Relaxed structures: Ba2Bi2O2Te3

One point defect at a time was put into Ba2Bi2O2Te3: Te vacancy (6-fold site); Ba vacancy; Te interstitial. The perfect cell has 27 atoms. Its lattice was held, and the atoms relaxed.

A neutral Te vacancy (6-fold site) in Ba2Bi2O2Te3 (C2/m), 27-atom cell, relaxed in r2SCAN:
26
Lattice="7.3512 -6.6086 0.0557 7.3512 6.6086 0.0557 -5.4077 0 8.5182" pbc="T T T"
Te 14.61 0 0.162
Bi 2.011 -1.832 1.271
Bi 9.362 0 1.312
Bi 2.011 1.832 1.271
Te 3.826 -4.344 2.316
Te 3.826 4.344 2.316
O 0.917 -2.05 3.077
O 8.204 0 3.057
O 0.917 2.05 3.077
Ba 6.933 -2.317 3.491
Ba 6.933 2.317 3.491
Ba -0.616 0 3.564
Ba 2.513 -2.204 5.155
Ba 9.781 0 5.178
Ba 2.513 2.204 5.155
O 8.438 -2.242 5.614
O 1.125 0 5.592
O 8.438 2.242 5.614
Te 5.401 0 6.017
Te 5.378 -4.393 6.3
Te 5.378 4.393 6.3
Bi 7.227 -2.272 7.346
Bi 7.227 2.272 7.346
Bi 0.086 0 7.406
Te 1.876 -2.223 8.562
Te 1.876 2.223 8.562

A neutral Te vacancy (6-fold site) in Ba2Bi2O2Te3 (C2/m), 27-atom cell, relaxed in PBEsol:
26
Lattice="7.2455 -6.5148 0.098 7.2455 6.5148 0.098 -5.2793 0 8.3155" pbc="T T T"
Te 7.232 -2.214 0.1
Te 7.232 2.214 0.1
Te 14.376 0 0.22
Bi 2.015 -1.882 1.179
Bi 2.015 1.882 1.179
Bi 9.199 0 1.265
Te 3.839 -4.26 2.214
Te 3.839 4.26 2.214
O 0.911 -2.06 3.019
O 0.911 2.06 3.019
O 8.069 0 3.061
Ba 6.82 -2.273 3.498
Ba -0.55 0 3.486
Ba 6.82 2.273 3.498
Ba 2.504 -2.188 5.035
Ba 2.504 2.188 5.035
Ba 9.677 0 5.101
O 8.359 -2.202 5.535
O 1.164 0 5.462
O 8.359 2.202 5.535
Te 5.307 0 6.084
Te 5.298 -4.364 6.267
Te 5.298 4.364 6.267
Bi 7.167 -2.215 7.316
Bi 0.103 0 7.286
Bi 7.167 2.215 7.316

A neutral Ba vacancy in Ba2Bi2O2Te3 (C2/m), 27-atom cell, relaxed in r2SCAN:
26
Lattice="7.3512 -6.6086 0.0557 7.3512 6.6086 0.0557 -5.4077 0 8.5182" pbc="T T T"
Te 7.31 -6.574 0.059
Te 7.31 2.168 0.059
Te 7.27 -2.203 0.2
Bi 1.969 -2.203 1.233
Bi 1.978 2.154 1.242
Bi 9.329 0.049 1.298
Te 3.936 -4.374 2.15
Te 3.936 -0.032 2.15
Te 3.864 4.406 2.365
O 0.894 -2.203 3.025
O 0.981 1.906 2.998
O 8.333 0.296 3.053
Ba -0.56 0.007 3.483
Ba 6.792 2.195 3.538
Ba 2.529 -2.203 5.108
Ba 9.702 -0.053 5.125
Ba 2.351 2.256 5.07
O 1.086 -0.061 5.573
O 8.438 2.264 5.628
O 8.56 -2.203 5.79
Te 5.422 -4.461 6.305
Te 5.422 0.055 6.305
Te 5.372 4.406 6.321
Bi 7.236 -2.203 7.331
Bi -0.018 -0.047 7.353
Bi 7.333 2.25 7.409

A neutral Ba vacancy in Ba2Bi2O2Te3 (C2/m), 27-atom cell, relaxed in PBEsol:
26
Lattice="7.2455 -6.5148 0.098 7.2455 6.5148 0.098 -5.2793 0 8.3155" pbc="T T T"
Te 7.203 2.179 0.098
Te 14.449 -0.007 0.196
Te 7.1 -2.172 0.356
Bi 1.978 -2.172 1.186
Bi 1.968 2.125 1.163
Bi 9.213 0.046 1.261
Te 3.951 -4.33 2.115
Te 3.951 -0.013 2.115
Te 3.867 4.343 2.244
O 0.976 1.868 2.941
O 0.9 -2.172 3.003
O 8.221 0.304 3.039
Ba -0.527 -0.006 3.434
Ba 6.719 2.178 3.532
Ba 2.519 -2.172 5.035
Ba 9.616 -0.046 5.049
Ba 2.371 2.217 4.951
O 1.125 -0.053 5.457
O 8.37 2.225 5.555
O 8.483 -2.172 5.675
Te 5.314 -4.406 6.236
Te 5.314 0.063 6.236
Te 5.293 4.343 6.298
Bi 7.156 -2.172 7.234
Bi 0.005 -0.028 7.253
Bi 7.25 2.2 7.351

A neutral Te interstitial in Ba2Bi2O2Te3 (C2/m), 27-atom cell, relaxed in r2SCAN:
{"group": "C2/m", "cell": {"a": 14.703, "b": 13.217, "c": 10.09, "beta": 121.98}, "sites": [["Ba", "4i", 0.1294, 0.5, 0.4264], ["Ba", "8j", 0.1081, 0.1711, 0.3994], ["Bi", "4i", 0.1773, 0, 0.1344], ["Bi", "8j", 0.2051, 0.3269, 0.1549], ["O", "4i", 0.173, 0, 0.3389], ["O", "8j", 0.1934, 0.3349, 0.353], ["Te", "4g", 0, 0.1749, 0], ["Te", "4i", 0.0654, 0.5, 0.9441], ["Te", "4i", 0.1266, 0, 0.7234], ["Te", "8j", 0.1305, 0.3434, 0.7128]]}

A neutral Te interstitial in Ba2Bi2O2Te3 (C2/m), 27-atom cell, relaxed in PBEsol:
{"group": "C2/m", "cell": {"a": 14.492, "b": 13.03, "c": 9.85, "beta": 121.64}, "sites": [["Ba", "4i", 0.1313, 0.5, 0.4298], ["Ba", "8j", 0.1087, 0.1713, 0.4021], ["Bi", "4i", 0.1759, 0, 0.1278], ["Bi", "8j", 0.2044, 0.3264, 0.1487], ["O", "4i", 0.1716, 0, 0.34], ["O", "8j", 0.1933, 0.3346, 0.3542], ["Te", "4g", 0, 0.1759, 0], ["Te", "4i", 0.0652, 0.5, 0.9397], ["Te", "4i", 0.1251, 0, 0.7286], ["Te", "8j", 0.1277, 0.3444, 0.7159]]}
